Relaxed point defects in Cd2LiAl2NaF12 (P312)

Each is one defect in a periodic cell, named by the atoms that it adds and removes. Nearby atoms may have rearranged, and its site needn't be the most stable one. Unless it was free, the lattice is the bulk crystal's, which may come from another functional.

One F vacancy (Al8Cd8F47Li4Na4, charge +1), relaxed in r2SCAN+rVV10:
71
Lattice="0 0 9.5932 10.1169 0 0 5.0585 8.7615 0" pbc="T T T"
Al 2.514 1.446 0.012
Li 10.123 2.895 0.033
Al 5.021 5.856 0.004
Li 7.58 7.316 0.004
Al 10.084 5.827 0.055
F 1.796 0.122 1.012
F 6.856 0.13 0.962
F 4.03 1.468 0.994
F 9.052 1.519 0.995
F 6.761 2.719 0.96
F 4.368 4.521 1.028
F 6.493 5.991 1.043
F 4.207 7.142 0.976
F 9.273 7.118 1.023
F 1.751 2.719 1.07
F 11.583 5.94 1.056
F 9.397 4.528 1.197
Cd 7.407 4.403 2.228
Cd 12.675 4.447 2.319
Cd 10.133 8.717 2.338
Cd 15.148 8.756 2.319
F 4.456 1.644 3.688
F 6.549 3.053 3.737
F 4.282 4.165 3.726
F 14.123 7.349 3.707
F 6.809 8.46 3.7
F 11.906 8.543 3.709
F 9.518 1.723 3.762
F 11.449 3.19 3.783
F 7.002 5.91 3.79
F 11.967 6.002 3.782
F 9.102 7.283 3.758
Na 2.569 1.449 4.604
Na 7.596 1.495 4.742
Al 5.061 2.934 4.793
Na 5.08 5.854 4.779
Al 7.628 7.28 4.804
Al 12.679 7.327 4.794
Na 10.176 5.809 4.926
Al 10.256 2.778 4.988
F 8.675 3.252 5.526
F 5.759 1.651 5.835
F 3.558 2.961 5.802
F 8.392 8.573 5.789
F 13.509 8.594 5.793
F 10.917 1.512 5.923
F 5.806 4.167 5.877
F 8.317 6.024 5.918
F 13.351 6.042 5.877
F 6.169 7.339 5.854
F 11.234 7.42 5.863
F 10.907 4.087 5.987
Cd 5.031 0.015 7.242
Cd 2.585 4.385 7.285
Cd 7.533 4.403 7.253
Cd 5.064 8.668 7.298
F 8.269 0.123 8.543
F 6.068 1.52 8.54
F 8.372 2.724 8.515
F 3.191 0.123 8.562
F 0.993 1.503 8.619
F 3.305 2.728 8.595
F 5.739 4.513 8.617
F 3.523 5.902 8.597
F 5.862 7.072 8.569
F 10.836 7.08 8.576
F 10.816 4.483 8.692
F 8.557 5.787 8.688
Al 7.568 1.448 9.544
Li 5.025 2.887 9.574
Li 12.58 7.313 9.569

One Cd vacancy (Al8Cd7F48Li4Na4, charge -1, atomic moments summing to 0.9 μB), loosely relaxed in r2SCAN+rVV10:
71
Lattice="0 0 9.5932 10.1169 0 0 5.0585 8.7615 0" pbc="T T T"
Al 2.565 1.435 0.017
Al 7.593 1.502 0.018
Al 5.021 5.824 0.015
Li 10.152 2.868 0.129
Li 7.528 7.298 0.124
Li 12.678 7.356 0.129
F 2.013 0.114 1.038
F 6.827 0.191 1.006
F 4.12 1.535 0.952
F 9.014 1.682 1.039
F 1.814 2.756 1.003
F 6.73 2.799 0.952
F 4.332 4.427 0.952
F 9.448 4.511 1.027
F 6.541 5.815 1
F 11.606 5.925 1.027
F 4.158 6.963 1.035
F 9.302 7.087 1.026
Cd 7.618 4.346 2.319
Cd 12.665 4.426 2.32
Cd 10.072 8.753 2.32
F 4.379 1.63 3.714
F 9.501 1.703 3.714
F 6.518 2.977 3.713
F 4.282 4.157 3.714
F 14.009 7.377 3.722
F 6.848 8.444 3.714
F 11.609 3.109 3.795
F 9.34 4.205 3.752
F 7.006 5.916 3.797
F 11.925 5.985 3.756
F 9.091 7.331 3.752
F 11.738 8.497 3.796
Na 2.475 1.439 4.673
Na 7.635 1.421 4.672
Na 5.067 5.904 4.671
Al 5.06 2.922 4.775
Al 10.117 2.954 4.796
Al 7.62 7.285 4.797
Al 12.621 7.285 4.798
Na 10.119 5.84 4.869
F 5.785 1.642 5.82
F 10.778 1.624 5.844
F 3.589 2.934 5.819
F 8.622 2.984 5.819
F 5.807 4.19 5.818
F 13.342 5.976 5.823
F 6.137 7.381 5.844
F 13.437 8.523 5.848
F 8.395 8.565 5.818
F 10.858 4.152 5.926
F 8.287 6.046 5.927
F 11.212 7.325 5.927
Cd 5.071 0.027 7.233
Cd 2.549 4.358 7.232
Cd 7.56 4.376 7.233
Cd 0 0.001 7.281
F 3.26 0.133 8.537
F 6.113 1.531 8.541
F 3.33 2.7 8.538
F 8.373 2.754 8.538
F 5.734 4.527 8.538
F 3.544 5.871 8.538
F 8.316 0.156 8.626
F 1.037 1.483 8.624
F 10.859 4.524 8.606
F 8.607 5.857 8.607
F 5.825 7.122 8.62
F 10.889 7.142 8.608
Li 5.06 2.92 9.536
Al 10.119 5.841 9.592

One Al vacancy (Al7Cd8F48Li4Na4, charge -3), loosely relaxed in r2SCAN+rVV10:
71
Lattice="0 0 9.5932 10.1169 0 0 5.0585 8.7615 0" pbc="T T T"
Al 2.527 1.442 0.076
Al 7.57 1.472 0.076
Al 10.137 5.851 0.074
Li 10.117 2.923 0.4
F 4.405 4.525 0.893
F 6.529 5.933 0.891
F 4.247 7.067 0.894
F 1.877 0.004 0.963
F 6.762 0.127 0.974
F 4.096 1.413 0.974
F 6.65 2.754 0.963
F 11.707 6.006 0.964
F 9.376 7.223 0.972
F 8.947 1.441 1.273
F 1.867 2.649 1.274
F 9.421 4.674 1.27
Cd 7.301 4.432 2.373
Cd 2.719 4.605 2.374
Cd 5.158 8.488 2.375
Cd 5.058 0.001 2.528
F 6.367 2.632 3.471
F 11.744 6.312 3.474
F 7.184 8.576 3.473
F 4.133 1.681 3.738
F 4.528 4.257 3.728
F 6.696 6.171 3.729
F 9.124 7.118 3.735
F 14.071 7.093 3.729
F 12.036 8.722 3.737
F 10.033 1.124 3.934
F 11.721 3.748 3.938
F 8.611 3.888 3.924
Na 1.992 1.743 4.456
Na 8.103 1.783 4.458
Na 10.139 5.234 4.459
Al 5.124 2.839 4.729
Al 12.545 7.287 4.731
Al 7.627 7.396 4.73
Na 5.06 5.84 5.299
F 5.798 1.497 5.694
F 6.196 3.982 5.665
F 12.999 5.788 5.667
F 11.044 7.373 5.693
F 6.102 7.752 5.668
F 8.454 8.65 5.694
F 3.813 3.109 5.889
F 8.056 6.123 5.883
F 13.431 8.294 5.886
F 1.426 1.998 6.48
F 8.613 2.152 6.481
F 10.202 4.603 6.479
Cd 10.044 0.522 7.027
Cd 12.229 4.054 7.025
Cd 8.075 4.183 7.029
Cd 5.06 0 7.157
F 5.834 4.535 8.429
F 3.541 5.827 8.431
F 5.806 7.168 8.431
F 3.207 0.186 8.508
F 6.143 1.512 8.509
F 10.887 7.067 8.507
F 8.356 0.202 8.659
F 3.235 2.756 8.658
F 8.646 5.807 8.655
F 0.9 1.529 8.913
F 8.458 2.838 8.914
F 10.878 4.4 8.911
Li 5.056 2.936 9.415
Al 5.061 5.842 9.369
Li 7.578 7.294 9.414
Li 12.663 7.294 9.413

One interstitial F atom (Al8Cd8F49Li4Na4, charge +1), loosely relaxed in r2SCAN+rVV10:
73
Lattice="0 0 9.5932 10.1169 0 0 5.0585 8.7615 0" pbc="T T T"
Al 10.137 5.86 0.006
F 1.801 0.1 0.786
F 4.074 1.482 0.929
F 9.123 1.644 0.921
F 6.799 2.75 0.925
F 1.821 2.753 0.942
F 7.04 0.176 1.042
F 4.371 4.465 0.959
F 9.391 4.553 0.995
F 6.546 5.885 1.025
F 11.647 5.89 0.988
F 4.18 7.044 0.995
F 9.381 7.173 1.014
Cd 5.147 0.044 2.332
Cd 9.169 0.019 2.343
Cd 2.579 4.374 2.334
Cd 7.538 4.356 2.345
F 6.67 8.738 2.505
F 4.326 1.625 3.649
F 6.537 2.839 3.682
F 11.536 2.975 3.669
F 4.372 4.162 3.67
F 9.302 4.177 3.68
F 12.018 6.039 3.68
F 8.931 7.529 3.735
F 12.079 8.571 3.671
F 9.338 1.663 3.766
F 6.966 5.994 3.843
F 14.187 7.229 3.826
F 6.413 8.488 4.134
Na 10.131 5.891 4.588
Al 5.063 2.881 4.73
Na 2.511 1.489 4.761
Al 10.097 2.969 4.757
Al 12.69 7.257 4.824
Na 5.093 5.753 4.909
Al 7.637 7.229 4.934
Na 7.579 1.474 5.017
F 11.169 7.398 5.742
F 5.622 1.529 5.784
F 10.776 1.673 5.832
F 3.591 3.03 5.756
F 8.675 3.069 5.846
F 5.932 4.034 5.814
F 10.908 4.227 5.755
F 8.461 6.027 5.91
F 13.304 5.965 5.872
F 13.48 8.482 5.88
F 8.3 8.576 5.889
F 6.204 7.217 6.022
Cd 12.602 4.347 7.209
Cd 7.626 4.437 7.244
Cd 10.1 8.708 7.228
Cd 0.065 0.032 7.251
F 3.222 0.137 8.534
F 6.114 1.462 8.536
F 1.097 1.595 8.507
F 3.435 2.753 8.487
F 8.41 2.755 8.489
F 3.578 5.85 8.535
F 8.351 0.146 8.574
F 5.812 4.535 8.552
F 10.815 4.533 8.565
F 8.632 5.952 8.594
F 5.837 7.141 8.626
F 10.95 7.122 8.562
Li 12.676 7.239 9.444
Al 2.609 1.541 9.486
Al 7.62 1.515 9.494
Li 5.111 2.94 9.526
Li 10.169 2.982 9.574
Al 5.059 5.818 9.579
Li 7.604 7.229 9.56

One interstitial F atom (Al8Cd8F49Li4Na4, charge -1), loosely relaxed in r2SCAN+rVV10:
73
Lattice="0 0 9.5932 10.1169 0 0 5.0585 8.7615 0" pbc="T T T"
Al 7.617 1.447 0.036
Al 5.031 5.864 0.063
Li 12.643 7.341 0.116
F 1.635 0.117 0.512
F 4.067 1.58 0.812
F 1.723 2.741 0.91
F 6.817 0.171 1.024
F 9.143 1.484 0.993
F 6.847 2.754 1.039
F 9.43 4.503 0.987
F 11.592 5.896 1.021
F 9.26 7.101 0.991
F 4.363 4.514 1.063
F 6.551 5.942 1.068
F 4.277 7.141 1.08
Cd 2.517 4.339 2.328
Cd 7.63 4.427 2.336
Cd 0.351 0.074 2.352
Cd 4.762 0.062 2.354
F 2.567 0.648 2.611
F 9.485 1.64 3.679
F 9.368 4.147 3.714
F 12.008 5.991 3.727
F 14.011 7.51 3.663
F 11.665 8.512 3.741
F 4.556 1.707 3.828
F 11.604 3.014 3.759
F 6.549 3.171 3.826
F 4.247 4.235 3.781
F 8.926 7.319 3.809
F 6.975 5.852 3.902
F 6.363 8.219 4.276
Na 2.561 1.344 4.645
Na 7.56 1.472 4.598
Na 10.159 5.839 4.724
Na 5.037 6.021 4.709
Al 12.611 7.357 4.745
Al 10.128 2.905 4.787
Al 5.069 3.037 4.858
Al 7.583 7.156 5.004
F 10.817 1.596 5.798
F 3.561 2.947 5.836
F 8.645 2.935 5.817
F 13.344 6.095 5.84
F 13.389 8.606 5.819
F 5.856 1.789 5.931
F 10.876 4.152 5.856
F 5.715 4.304 5.937
F 8.448 5.904 5.946
F 11.186 7.339 5.866
F 8.377 8.491 5.902
F 6.271 6.998 6.257
Cd 5.155 0.073 7.194
Cd 7.544 4.329 7.235
Cd 12.65 4.44 7.183
Cd 5.088 8.734 7.2
F 3.316 0.218 8.442
F 1.071 1.682 8.35
F 3.353 2.85 8.509
F 8.312 0.125 8.591
F 6.142 1.563 8.581
F 8.4 2.736 8.59
F 10.828 4.565 8.55
F 8.58 5.865 8.595
F 5.77 7.105 8.622
F 10.883 7.157 8.597
F 5.784 4.533 8.663
F 3.515 5.878 8.657
Al 2.536 1.521 9.432
Li 10.127 2.92 9.521
Li 7.568 7.31 9.459
Li 5.1 2.949 9.577
Al 10.105 5.857 9.577

One interstitial Na atom (Al8Cd8F48Li4Na5, charge +1), relaxed in r2SCAN+rVV10:
73
Lattice="0 0 9.5932 10.1169 0 0 5.0585 8.7615 0" pbc="T T T"
F 1.828 0.072 0.983
F 6.862 0.193 1.015
F 4.064 1.376 0.976
F 9.129 1.495 0.99
F 1.803 2.689 1.014
F 6.902 2.814 0.972
F 4.249 4.51 0.952
F 9.524 4.463 0.994
F 6.523 5.817 0.988
F 11.594 5.987 1.012
F 9.237 7.019 0.989
F 4.249 7.105 1.001
Na 5.08 2.899 2.089
Cd 12.475 4.447 2.336
Cd 7.769 4.498 2.344
Cd 10.126 8.532 2.338
Cd 5.077 8.734 2.337
F 4.496 1.575 3.749
F 9.481 1.635 3.695
F 11.638 2.96 3.746
F 6.518 3.071 3.739
F 4.213 4.073 3.74
F 9.446 4.171 3.737
F 6.872 5.978 3.715
F 9.042 7.219 3.728
F 14.073 7.347 3.703
F 6.852 8.505 3.693
F 11.844 8.542 3.733
F 11.899 6.035 3.751
Na 7.615 1.472 4.718
Na 2.575 1.416 4.763
Al 10.165 2.886 4.792
Na 5.026 5.826 4.75
Al 7.569 7.264 4.782
Al 12.642 7.315 4.794
Al 5.079 2.908 4.881
Na 10.121 5.817 4.944
F 10.83 1.581 5.828
F 8.678 2.965 5.808
F 8.211 5.967 5.85
F 13.316 5.999 5.826
F 6.105 7.359 5.814
F 8.406 8.487 5.808
F 13.437 8.552 5.823
F 5.815 1.644 5.892
F 3.619 2.913 5.895
F 10.93 4.1 5.88
F 5.811 4.179 5.88
F 11.204 7.379 5.874
Cd 7.613 4.332 7.222
Cd 2.548 4.384 7.227
Cd 5.052 8.748 7.227
Cd 10.116 8.752 7.229
F 3.236 0.084 8.545
F 6.135 1.521 8.55
F 3.31 2.67 8.542
F 8.435 2.716 8.548
F 5.735 4.539 8.521
F 8.298 0.113 8.582
F 1.028 1.475 8.583
F 10.89 4.514 8.586
F 8.625 5.82 8.558
F 3.533 5.905 8.555
F 5.847 7.112 8.573
F 10.886 7.134 8.58
Li 5.054 2.922 9.008
Al 10.126 5.824 9.549
Li 7.558 7.256 9.529
Al 2.529 1.39 9.574
Al 7.638 1.463 9.579
Li 10.166 2.88 9.561
Al 5.028 5.852 9.567
Li 12.645 7.333 9.56

One interstitial Li atom (Al8Cd8F48Li5Na4, charge +1), relaxed in r2SCAN+rVV10:
73
Lattice="0 0 9.5932 10.1169 0 0 5.0585 8.7615 0" pbc="T T T"
Al 2.54 1.452 0.038
Li 12.655 7.285 0.037
F 6.913 0.133 1.02
F 9.115 1.485 0.961
F 6.816 2.747 0.985
F 4.342 4.491 0.962
F 9.389 4.503 0.985
F 6.58 5.86 0.995
F 11.608 5.886 1.016
F 4.263 7.074 1.026
F 9.338 7.125 0.965
F 1.865 0.154 1.09
F 4.014 1.523 1.072
F 1.743 2.701 1.061
Cd 12.651 4.438 2.337
Cd 10.195 8.719 2.336
Cd 15.115 8.709 2.336
Cd 7.595 4.366 2.385
Li 2.532 1.425 3.128
F 4.239 1.589 3.728
F 9.453 1.567 3.719
F 11.678 2.844 3.72
F 6.42 2.924 3.67
F 9.43 4.065 3.668
F 4.246 4.157 3.716
F 11.972 5.997 3.746
F 6.937 6.095 3.681
F 9.083 7.38 3.712
F 11.88 8.535 3.749
F 6.851 8.65 3.742
F 14.122 7.342 3.756
Na 7.568 1.514 4.781
Al 10.19 2.834 4.769
Al 4.974 2.888 4.769
Na 5.132 5.822 4.78
Na 10.089 5.766 4.761
Al 12.653 7.292 4.789
Al 7.626 7.371 4.776
F 10.768 1.517 5.845
F 5.655 1.582 5.813
F 8.713 2.991 5.811
F 3.545 3.052 5.843
F 5.851 4.091 5.807
F 10.985 4.08 5.803
F 8.246 6.014 5.808
F 11.199 7.239 5.847
F 6.161 7.425 5.832
F 8.482 8.533 5.846
F 13.418 6.058 5.853
F 13.338 8.571 5.855
Na 2.543 1.445 6.77
Cd 7.601 4.369 7.197
Cd 12.638 4.531 7.24
Cd 10.275 8.673 7.24
Cd 15.048 8.657 7.24
F 8.381 2.704 8.536
F 5.769 4.527 8.539
F 8.638 5.883 8.542
F 8.233 0.101 8.573
F 3.283 0.172 8.574
F 1.062 1.435 8.57
F 6.059 1.497 8.595
F 3.27 2.729 8.562
F 10.843 4.473 8.589
F 3.585 5.947 8.573
F 10.971 7.049 8.57
F 5.875 7.142 8.608
Al 7.587 1.464 9.58
Li 5.09 2.942 9.58
Li 10.093 2.906 9.57
Al 5.086 5.829 9.585
Al 10.114 5.811 9.58
Li 7.615 7.252 9.581

One interstitial Cd atom (Al8Cd9F48Li4Na4, charge +2), relaxed in r2SCAN+rVV10:
73
Lattice="0 0 9.5932 10.1169 0 0 5.0585 8.7615 0" pbc="T T T"
Al 10.117 5.841 0
F 1.746 0.082 0.942
F 9.172 1.469 0.942
F 4.256 7.209 0.943
F 6.841 0.271 1.058
F 4.006 1.211 1.103
F 1.856 2.7 1.053
F 7.072 2.875 1.097
F 9.6 4.458 1.057
F 4.089 4.686 1.099
F 6.459 5.792 1.059
F 11.573 6.083 1.057
F 9.179 6.98 1.059
Cd 5.062 2.925 1.879
Cd 0.002 0 2.388
Cd 12.245 4.491 2.411
Cd 7.886 4.671 2.412
Cd 10.214 8.367 2.414
F 9.428 1.697 3.696
F 14.051 7.32 3.7
F 6.873 8.506 3.7
F 4.515 1.594 3.759
F 11.65 2.915 3.785
F 6.479 3.114 3.758
F 4.18 4.053 3.759
F 9.552 4.238 3.754
F 6.824 5.972 3.792
F 11.793 6.143 3.761
F 9.017 7.134 3.76
F 11.878 8.625 3.789
Na 2.56 1.406 4.824
Na 7.618 1.514 4.82
Al 10.157 2.897 4.816
Na 4.997 5.839 4.821
Al 7.551 7.276 4.82
Al 12.645 7.345 4.818
Al 5.059 2.921 4.904
Na 10.118 5.838 5.096
F 10.775 1.571 5.837
F 8.659 3.069 5.808
F 13.253 5.968 5.814
F 6.093 7.4 5.84
F 8.444 8.491 5.812
F 13.479 8.547 5.838
F 10.959 4.082 5.908
F 8.18 5.992 5.914
F 11.218 7.442 5.912
F 5.789 1.697 5.987
F 3.636 2.9 5.99
F 5.756 4.163 5.989
Cd 7.621 4.392 7.294
Cd 12.619 4.405 7.293
Cd 10.113 8.727 7.293
Cd 5.056 8.759 7.291
Li 5.055 2.921 7.83
F 3.232 0.094 8.565
F 8.226 0.147 8.555
F 1.071 1.556 8.552
F 6.088 1.608 8.638
F 3.401 2.688 8.641
F 8.424 2.747 8.558
F 5.68 4.47 8.638
F 10.868 4.538 8.625
F 8.608 5.841 8.631
F 3.523 5.922 8.562
F 5.874 7.052 8.555
F 10.868 7.146 8.629
Al 2.526 1.396 9.591
Al 7.644 1.493 9.59
Li 10.164 2.876 9.565
Al 5.001 5.874 9.591
Li 7.528 7.284 9.562
Li 12.659 7.361 9.567

One interstitial Cd atom (Al8Cd9F48Li4Na4, charge +1, atomic moments summing to 0.6 μB), relaxed in r2SCAN+rVV10:
73
Lattice="0 0 9.5932 10.1169 0 0 5.0585 8.7615 0" pbc="T T T"
Al 10.116 5.841 0.029
F 1.655 0.071 0.871
F 9.228 1.403 0.873
F 4.291 7.286 0.876
F 6.924 0.166 1.022
F 1.742 2.688 1.016
F 9.522 4.477 1.045
F 6.516 5.906 1.015
F 11.594 6.006 1.048
F 9.232 7.036 1.047
F 3.873 1.15 1.1
F 7.183 2.785 1.101
F 4.123 4.822 1.105
Cd 5.061 2.912 1.819
Cd 10.115 0 2.402
Cd 12.399 4.433 2.408
Cd 7.76 4.572 2.408
Cd 10.195 8.519 2.407
F 9.37 1.696 3.681
F 14.079 7.27 3.683
F 6.899 8.56 3.682
F 11.593 2.909 3.766
F 9.47 4.237 3.763
F 6.84 6.028 3.766
F 11.831 6.078 3.768
F 9.051 7.201 3.763
F 11.913 8.582 3.77
F 4.49 1.575 3.903
F 6.506 3.104 3.896
F 4.174 4.084 3.898
Al 10.111 2.905 4.793
Al 7.577 7.314 4.794
Al 12.661 7.304 4.797
Na 2.537 1.451 4.869
Na 7.59 1.473 4.864
Na 5.045 5.839 4.864
Al 5.059 2.922 4.964
Na 10.116 5.841 5.041
F 10.729 1.568 5.805
F 8.64 3.052 5.823
F 13.274 5.959 5.828
F 6.111 7.446 5.805
F 8.441 8.514 5.824
F 13.509 8.51 5.806
F 10.934 4.081 5.895
F 8.185 6.013 5.895
F 11.232 7.424 5.9
F 5.8 1.706 6.078
F 3.635 2.89 6.078
F 5.745 4.173 6.073
Cd -0.001 -0.001 7.281
Cd 7.643 4.409 7.304
Cd 12.593 4.416 7.305
Cd 10.113 8.699 7.306
Li 5.057 2.918 7.894
F 3.188 0.116 8.517
F 8.208 0.119 8.485
F 1.056 1.595 8.482
F 8.42 2.704 8.518
F 3.561 5.937 8.524
F 5.907 7.047 8.484
F 10.829 4.53 8.616
F 8.623 5.879 8.617
F 10.896 7.118 8.622
F 6.075 1.567 8.677
F 3.377 2.716 8.674
F 5.72 4.477 8.67
Al 2.471 1.402 9.571
Al 7.667 1.441 9.573
Li 10.144 2.892 9.582
Al 5.036 5.916 9.573
Li 7.548 7.292 9.582
Li 12.658 7.341 9.587

One interstitial Al atom (Al9Cd8F48Li4Na4, charge +3), loosely relaxed in r2SCAN+rVV10:
73
Lattice="0 0 9.5932 10.1169 0 0 5.0585 8.7615 0" pbc="T T T"
Al 2.458 1.489 0.089
Al 5.087 5.808 0.053
F 9.161 1.659 0.78
F 9.395 4.439 0.794
F 6.86 2.798 0.935
F 11.754 2.862 0.878
F 4.234 4.482 0.941
F 11.56 5.926 0.967
F 9.26 6.96 0.962
F 7.181 0.153 1.095
F 6.574 5.758 1.052
F 4.217 7.015 1.076
F 1.729 0.355 1.473
F 3.707 1.49 1.504
Cd 9.601 0.068 2.22
Cd 10.754 7.821 2.274
Cd 7.768 4.273 2.384
Cd 12.509 4.402 2.359
Al 2.806 0.861 2.976
F 10.077 4.119 3.411
F 8.78 8.048 3.354
F 1.738 2.263 3.454
F 9.282 1.762 3.551
F 6.393 2.941 3.648
F 11.806 6.227 3.635
F 4.081 4.081 3.738
F 7.157 6.09 3.671
F 14.034 7.454 3.77
F 11.898 8.742 3.848
F 6.641 8.652 3.897
F 4.077 1.591 3.952
Na 5.084 5.839 4.46
Al 10.325 2.755 4.589
Al 5.004 2.924 4.799
Al 12.596 7.407 4.845
Al 7.547 7.35 4.868
Na 7.658 1.68 4.985
Na 10.291 5.477 5.159
F 8.915 3.398 5.536
F 11.45 3.715 5.585
F 10.546 1.383 5.713
F 5.879 4.241 5.68
F 13.308 6.036 5.725
F 8.418 6.134 5.778
F 11.086 7.348 5.811
F 5.734 1.659 5.868
F 6.103 7.194 5.875
F 8.317 8.608 5.869
F 13.303 8.595 5.94
F 3.738 3.047 6.039
Na 2.329 1.616 6.674
Cd 7.528 4.456 7.106
Cd 5.082 0.009 7.245
Cd 2.749 4.523 7.29
Cd 4.936 8.517 7.258
F 8.27 2.713 8.316
F 10.886 4.555 8.377
F 8.621 5.905 8.426
F 8.222 0.141 8.534
F 5.718 4.542 8.519
F 3.647 6.063 8.525
F 1.064 1.36 8.552
F 3.361 2.625 8.649
F 10.916 7.145 8.577
F 5.965 1.42 8.731
F 5.909 7.166 8.738
F 3.24 0.112 8.865
Li 10.081 2.952 9.339
Al 10.092 5.784 9.432
Li 12.691 7.329 9.441
Al 7.586 1.527 9.499
Li 5.129 2.997 9.57
Li 7.618 7.138 9.553

F in place of one Na atom (Al8Cd8F49Li4Na3, charge +2), loosely relaxed in r2SCAN+rVV10:
72
Lattice="0 0 9.5932 10.1169 0 0 5.0585 8.7615 0" pbc="T T T"
Al 7.587 1.432 0.006
Al 10.078 5.839 0.017
Li 12.648 7.295 0.011
Li 10.114 2.92 0.053
F 1.783 0.15 0.955
F 6.849 0.12 1.001
F 4.028 1.512 1.044
F 1.729 2.748 0.975
F 6.768 2.716 0.98
F 4.444 4.495 1.015
F 6.598 5.897 1.003
F 11.608 5.896 0.988
F 4.286 7.088 1.017
F 9.304 7.137 0.992
F 9.066 1.488 1.058
F 9.372 4.536 1.064
Cd 5.038 0.008 2.34
Cd 7.475 4.327 2.342
Cd 2.619 4.44 2.266
Cd 5.055 8.745 2.321
F 11.376 3.255 3.515
F 6.279 2.784 3.601
F 6.793 8.47 3.646
F 6.882 6.033 3.724
F 12.008 6.05 3.712
F 9.047 7.392 3.732
F 11.859 8.576 3.735
F 3.994 1.628 3.839
F 9.549 1.554 3.837
F 4.222 4.166 3.811
F 14.134 7.369 3.758
F 9.022 4.083 3.945
Al 10.159 2.954 4.743
Na 10.125 5.847 4.719
Na 7.595 1.541 4.795
F 2.508 1.599 4.782
Al 4.967 2.902 4.835
Al 7.587 7.339 4.789
Al 12.66 7.337 4.794
Na 5.068 5.821 4.896
F 1.161 1.649 5.695
F 5.645 1.534 5.756
F 6.021 4.056 5.758
F 10.922 4.173 5.807
F 8.221 5.954 5.795
F 6.122 7.439 5.834
F 11.192 7.381 5.836
F 13.459 8.579 5.844
F 13.304 6.051 5.891
F 8.425 8.419 5.934
F 8.96 2.692 6.055
F 3.702 3.152 6.057
Cd 7.693 4.289 7.242
Cd 12.575 4.447 7.317
Cd 10.143 8.754 7.277
Cd 15.167 8.751 7.272
F 1.038 1.526 8.507
F 6.114 1.516 8.538
F 5.815 4.526 8.54
F 8.305 0.113 8.601
F 3.262 0.16 8.589
F 8.413 2.725 8.647
F 3.332 2.775 8.621
F 10.766 4.496 8.597
F 3.573 5.885 8.615
F 8.603 5.878 8.561
F 5.871 7.121 8.581
F 10.905 7.088 8.571
Al 2.531 1.477 9.579
Li 5.066 2.924 9.551
Al 5.107 5.835 9.579
Li 7.596 7.31 9.563

F in place of one Na atom (Al8Cd8F49Li4Na3, charge -2), relaxed in r2SCAN+rVV10:
72
Lattice="0 0 9.5932 10.1169 0 0 5.0585 8.7615 0" pbc="T T T"
Al 10.134 5.81 0.022
Al 7.547 1.469 0.083
Li 5.074 2.973 0.094
Al 5.071 5.853 0.066
Li 12.658 7.312 0.11
F 1 0.583 0.187
Li 7.621 7.378 0.276
F 1.694 2.869 0.899
F 3.937 1.716 1.022
F 6.76 2.796 1.045
F 9.417 4.433 0.971
F 11.688 5.776 0.966
F 6.756 0.173 1.067
F 8.985 1.584 1.113
F 4.352 4.554 1.087
F 6.559 5.873 1.126
F 4.305 7.154 1.065
F 9.441 6.951 1.174
F 7.584 8.524 1.772
Cd 0.299 0.077 2.328
Cd 4.765 0.059 2.375
Cd 2.528 4.317 2.433
Cd 7.629 4.393 2.439
F 9.406 1.633 3.667
F 11.637 2.817 3.677
F 9.466 4.142 3.671
F 4.332 1.666 3.782
F 6.49 3.021 3.806
F 4.274 4.204 3.8
F 11.967 6.024 3.752
F 14.086 7.444 3.756
F 11.763 8.542 3.814
F 7.004 6.035 3.893
F 9.036 7.475 3.976
F 6.613 8.566 4.091
Al 10.213 2.829 4.745
Na 7.61 1.47 4.816
Na 10.101 5.827 4.825
Na 5.072 5.909 4.81
Al 12.642 7.339 4.825
Al 4.974 2.901 4.853
Al 7.566 7.425 5.001
F 10.664 1.516 5.811
F 8.684 3.085 5.785
F 10.981 4.101 5.758
F 5.756 1.645 5.901
F 3.545 2.944 5.878
F 5.785 4.166 5.919
F 13.314 6.002 5.86
F 11.189 7.33 5.929
F 13.425 8.536 5.941
F 8.334 6.082 6.004
F 6.129 7.255 6.103
F 8.278 8.641 6.081
Cd 2.522 4.322 7.244
Cd 5.039 0.024 7.268
Cd 7.583 4.413 7.259
Cd 0.131 0.1 7.41
F 1.341 2.092 8.104
F 10.759 4.595 8.476
F 6.08 1.514 8.627
F 8.351 2.713 8.582
F 3.548 2.855 8.593
F 3.578 5.884 8.631
F 8.319 0.146 8.691
F 3.254 0.186 8.732
F 5.815 4.52 8.675
F 8.584 5.922 8.684
F 5.899 7.071 8.656
F 10.884 7.171 8.672
Al 2.497 1.629 9.463
Li 10.096 2.903 9.523
